Relaxed point defects in Ge2GaLiN4 (I-4)

Each is one defect in a periodic cell, named by the atoms that it adds and removes. Nearby atoms may have rearranged, and its site needn't be the most stable one. Unless it was free, the lattice is the bulk crystal's, which may come from another functional.

Al in place of one Ge atom (AlGa10Ge19Li10N40, charge +1, atomic moments summing to 1.5 μB), loosely relaxed in r2SCAN:
80
Lattice="-4.4758 0 8.7101 -8.9516 4.4758 0 -6.7137 -6.7137 -4.355" pbc="T T T"
N -7.673 -5.493 -3.371
N -10.155 -3.391 -3.276
Ge -11.196 -4.474 -2.171
Al -6.719 -4.471 -2.166
Li -8.931 -2.255 -2.174
Li -13.446 -2.231 -2.175
Ge -11.181 -0.007 -2.178
N -10.093 -5.497 -1.067
N -12.289 -3.439 -1.063
N -10.091 -1.038 -1.063
N -5.624 -1.04 -1.074
N -12.284 1.021 -1.077
N -7.801 1.028 -1.066
N -7.746 -3.502 -0.983
N -14.637 -0.964 -0.988
Ge -8.966 -4.49 0.038
Ga -15.676 -2.259 0.024
Ga -11.189 -2.238 0.004
Ga -6.702 -2.218 0.036
Ge -13.406 0.022 0.033
Ge -8.95 0.006 0
Ge -4.48 -0.002 -0.003
Ga -11.19 2.237 -0.008
Ga -6.712 2.234 0.005
N -14.454 -3.334 1.074
N -9.985 -3.322 1.083
N -5.493 -3.315 1.09
N -16.869 -1.155 1.088
N -12.395 -1.149 1.078
N -7.928 -1.138 1.078
N -3.438 -1.141 1.063
N -5.5 1.147 1.07
N -9.982 1.153 1.062
N -7.93 3.337 1.072
Li -11.194 -4.483 2.17
Ge -17.895 -2.262 2.18
Ge -13.438 -2.232 2.177
Ge -8.95 -2.23 2.184
Ge -4.457 -2.227 2.192
Li -15.659 -0.001 2.187
Li -11.184 0.008 2.174
Li -6.712 0.004 2.183
Li -2.235 0.014 2.181
Ge -8.954 2.236 2.175
N -10.035 -5.691 3.263
N -16.806 -3.275 3.298
N -12.345 -3.267 3.267
N -7.856 -3.264 3.281
N -14.52 -1.212 3.299
N -10.042 -1.198 3.283
N -5.562 -1.208 3.288
N -12.329 1.206 3.289
N -7.864 1.213 3.283
N -10.043 3.276 3.278
Ga -13.449 -4.465 4.321
Ga -8.934 -4.495 4.323
Ge -11.21 -2.22 4.319
Ge -15.664 -2.242 4.364
Ge -6.707 -2.241 4.352
Ga -13.424 -0.001 4.358
Ga -8.95 0.007 4.351
Ga -4.473 -0.003 4.357
Ge -11.185 2.235 4.352
Ge -6.717 2.232 4.354
N -10.232 -3.46 5.338
N -16.702 -1.093 5.434
N -12.211 -1.099 5.431
N -7.751 -1.102 5.414
N -14.638 1.083 5.422
N -10.16 1.089 5.422
N -5.692 1.08 5.417
N -12.211 3.382 5.418
Li -8.961 -2.25 6.534
Ge -11.186 0.005 6.534
Ge -6.721 -0.009 6.522
Li -13.423 2.23 6.523
Li -8.952 2.233 6.532
N -5.627 -1.038 7.627
N -7.812 1.018 7.632
Ge -13.411 4.458 8.669

Al in place of one Ge atom (AlGa10Ge19Li10N40, atomic moments summing to 0.7 μB), loosely relaxed in r2SCAN:
80
Lattice="-4.4758 0 8.7101 -8.9516 4.4758 0 -6.7137 -6.7137 -4.355" pbc="T T T"
N -7.659 -5.487 -3.347
N -10.166 -3.391 -3.29
Ge -11.188 -4.48 -2.174
Li -8.945 -2.252 -2.169
Li -13.436 -2.233 -2.172
Ge -11.194 -0.008 -2.178
Al -6.714 -4.478 -2.077
N -10.088 -5.502 -1.07
N -12.278 -3.455 -1.066
N -10.105 -1.032 -1.068
N -5.63 -1.044 -1.074
N -12.293 1.017 -1.074
N -7.806 1.021 -1.068
N -7.814 -3.444 -1.042
N -14.564 -1.036 -1.044
Ge -8.941 -4.457 0.005
Ga -6.733 -2.256 0.005
Ga -15.648 -2.223 0
Ga -11.191 -2.241 0.005
Ge -13.44 -0.021 0.004
Ge -8.955 -0.006 -0.001
Ge -4.484 -0.009 -0.006
Ga -11.196 2.224 -0.008
Ga -6.712 2.23 -0.005
N -14.455 -3.339 1.076
N -9.993 -3.331 1.085
N -5.491 -3.319 1.075
N -16.879 -1.152 1.074
N -12.389 -1.148 1.082
N -7.929 -1.142 1.079
N -3.435 -1.14 1.066
N -9.98 1.148 1.065
N -5.5 1.143 1.066
N -7.922 3.32 1.064
Li -11.197 -4.485 2.172
Ge -17.895 -2.249 2.166
Ge -13.431 -2.235 2.17
Ge -8.958 -2.238 2.177
Ge -4.469 -2.236 2.178
Li -15.664 -0.002 2.173
Li -11.188 0.002 2.178
Li -6.714 -0.002 2.178
Li -2.23 0.011 2.182
Ge -8.95 2.235 2.177
N -10.04 -5.695 3.269
N -16.813 -3.273 3.286
N -12.345 -3.274 3.273
N -7.863 -3.267 3.284
N -14.52 -1.212 3.285
N -10.044 -1.209 3.291
N -5.563 -1.212 3.287
N -12.332 1.211 3.287
N -7.861 1.207 3.286
N -10.033 3.274 3.283
Ga -13.441 -4.468 4.339
Ga -8.946 -4.496 4.337
Ge -15.665 -2.242 4.35
Ge -11.212 -2.233 4.334
Ge -6.711 -2.243 4.349
Ga -13.429 0 4.348
Ga -4.47 -0.001 4.35
Ge -11.183 2.24 4.349
Ga -8.953 0.002 4.352
Ge -6.715 2.236 4.355
N -10.243 -3.473 5.365
N -16.693 -1.096 5.417
N -12.221 -1.092 5.42
N -7.755 -1.107 5.42
N -14.642 1.082 5.42
N -10.164 1.086 5.422
N -5.693 1.075 5.418
N -12.216 3.379 5.417
Li -8.972 -2.265 6.538
Ge -11.193 -0.005 6.532
Ge -6.72 -0.012 6.527
Li -13.428 2.23 6.525
Li -8.953 2.233 6.53
N -5.627 -1.039 7.636
N -7.808 1.015 7.639
Ge -13.409 4.458 8.687

Al in place of one Ge atom (AlGa20Ge39Li20N80, charge -1), relaxed in r2SCAN:
160
Lattice="8.9516 4.4758 -8.7101 4.4758 -8.9516 -8.7101 -4.4758 8.9516 -8.7101" pbc="T T T"
N 7.865 3.267 -22.839
Ge 6.72 2.243 -21.777
Ge 6.734 6.732 -21.788
N 7.741 1.088 -20.708
N 5.687 3.384 -20.707
N 7.737 5.565 -20.703
N 5.679 7.859 -20.695
Ge 6.714 0 -19.597
Li 4.476 2.236 -19.598
Li 8.949 2.238 -19.596
Ge 6.717 4.479 -19.602
Li 4.474 6.711 -19.594
Ge 6.711 8.952 -19.599
N 7.802 -1.027 -18.487
N 5.626 1.027 -18.487
N 10.098 1.027 -18.488
N 3.332 3.446 -18.495
N 7.802 3.449 -18.485
N 5.625 5.502 -18.485
N 5.623 9.978 -18.484
Ge 13.408 -4.455 -17.408
Ga 11.219 -2.255 -17.403
Ga 6.714 -2.238 -17.418
Ge 4.471 0.006 -17.419
Ge 8.957 -0.006 -17.418
Ga 6.714 2.238 -17.418
Ga 2.209 2.254 -17.403
Ge 4.473 4.471 -17.423
Ga 6.712 6.713 -17.421
Ge 4.474 8.953 -17.418
N 7.926 -3.327 -16.352
N 12.407 -3.327 -16.353
N 9.981 -1.151 -16.356
N 1.023 -1.149 -16.358
N 5.501 -1.147 -16.353
N 7.927 1.147 -16.352
N 3.447 1.151 -16.356
N 1.02 3.326 -16.354
N 5.502 3.326 -16.352
N 3.448 5.622 -16.353
N 7.926 5.623 -16.352
N 5.502 7.803 -16.351
N 3.447 10.1 -16.35
Li 11.209 -4.459 -15.252
Ge 4.474 -2.235 -15.241
Ge 8.96 -2.239 -15.242
Li 2.22 0.017 -15.233
Li 6.713 0 -15.243
Al 0.001 2.237 -15.243
Ge 4.467 2.239 -15.242
Ge 8.954 2.235 -15.241
Li 2.221 4.46 -15.249
Li 6.712 4.475 -15.243
Ge 4.473 6.711 -15.244
Li 2.238 8.952 -15.241
Ge 4.476 11.198 -15.244
N 5.566 -3.264 -14.133
N 10.041 -3.261 -14.127
N 3.384 -1.21 -14.133
N 7.863 -1.209 -14.135
N 1.089 1.218 -14.131
N 5.564 1.209 -14.134
N 10.044 1.21 -14.132
N -1.089 3.257 -14.132
N 3.386 3.261 -14.128
N 7.862 3.263 -14.133
N 1.087 5.684 -14.129
N 5.563 5.685 -14.132
N 3.385 7.738 -14.132
N 1.091 10.165 -14.132
N 5.564 10.164 -14.133
Ga 4.476 -4.475 -13.064
Ga 8.959 -4.469 -13.066
Ge 2.234 -2.235 -13.062
Ge 6.716 -2.236 -13.066
Ga 0.017 0.029 -13.081
Ga 4.47 0.004 -13.062
Ga 8.958 -0.005 -13.062
Ge 2.217 2.219 -13.078
Ge 6.711 2.236 -13.066
Ga -0.017 4.446 -13.081
Ga 4.469 4.469 -13.066
Ge 2.232 6.708 -13.066
Ge 6.711 6.711 -13.063
Ga 0 8.951 -13.066
Ga 4.476 8.952 -13.067
N 5.688 -5.565 -11.999
N 3.264 -3.387 -12
N 7.741 -3.385 -12
N 1.209 -1.094 -11.99
N 5.688 -1.088 -12
N 3.273 1.092 -11.985
N 7.74 1.088 -12
N 1.215 3.386 -11.993
N 5.687 3.385 -12
N -1.209 5.569 -11.99
N 3.265 5.567 -11.997
N 7.74 5.564 -11.999
N 1.211 7.863 -11.997
N 5.687 7.863 -11.999
N -1.211 10.039 -12
Li 4.476 -6.714 -10.884
Ge 2.242 -4.478 -10.882
Ge 6.715 -4.473 -10.885
Li 4.473 -2.236 -10.89
Ge 2.241 -0.001 -10.889
Ge 6.714 0 -10.887
Li 0 2.238 -10.891
Li 4.477 2.241 -10.884
Li 8.955 2.236 -10.89
Ge 2.235 4.472 -10.891
Ge 6.712 4.472 -10.885
Li 0.002 6.713 -10.886
Li 4.476 6.716 -10.888
Ge -2.241 8.954 -10.883
N 5.625 -7.929 -9.782
N 3.327 -5.499 -9.782
N 5.621 -3.44 -9.79
N 3.329 -1.027 -9.774
N 7.802 -1.026 -9.775
N 1.149 1.026 -9.776
N 5.626 1.026 -9.775
N -1.149 3.449 -9.776
N 3.327 3.45 -9.775
N 7.806 3.44 -9.79
N 1.15 5.502 -9.775
N 5.62 5.505 -9.785
N -1.146 7.924 -9.778
Ge 4.495 -4.497 -8.698
Ga 2.245 -2.245 -8.708
Ga 6.709 -2.244 -8.713
Ge 0.002 -0.003 -8.711
Ge 4.477 -0.002 -8.708
Ga 2.239 2.238 -8.711
Ga 6.719 2.244 -8.713
Ge -0.002 4.478 -8.711
Ge 4.479 4.48 -8.713
Ga -2.245 6.72 -8.708
N 3.453 -3.328 -7.648
N 1.028 -1.151 -7.642
N 5.505 -1.15 -7.64
N 3.45 1.148 -7.641
N 1.026 3.328 -7.642
N 5.504 3.329 -7.643
N -1.028 5.626 -7.642
Li 2.255 -4.493 -6.523
Ge 4.476 -2.247 -6.534
Li 2.239 -0.002 -6.531
Ge 0 2.238 -6.532
Ge 4.478 2.24 -6.534
Li -2.239 4.478 -6.531
Li 2.239 4.477 -6.532
N 3.388 -1.213 -5.423
N 1.091 1.212 -5.422
N -1.09 3.263 -5.422
N 3.389 3.266 -5.422
Ge 2.243 -2.241 -4.352
Ga 0.001 -0.002 -4.354
Ge 2.241 2.24 -4.353
N 1.212 -1.09 -3.29
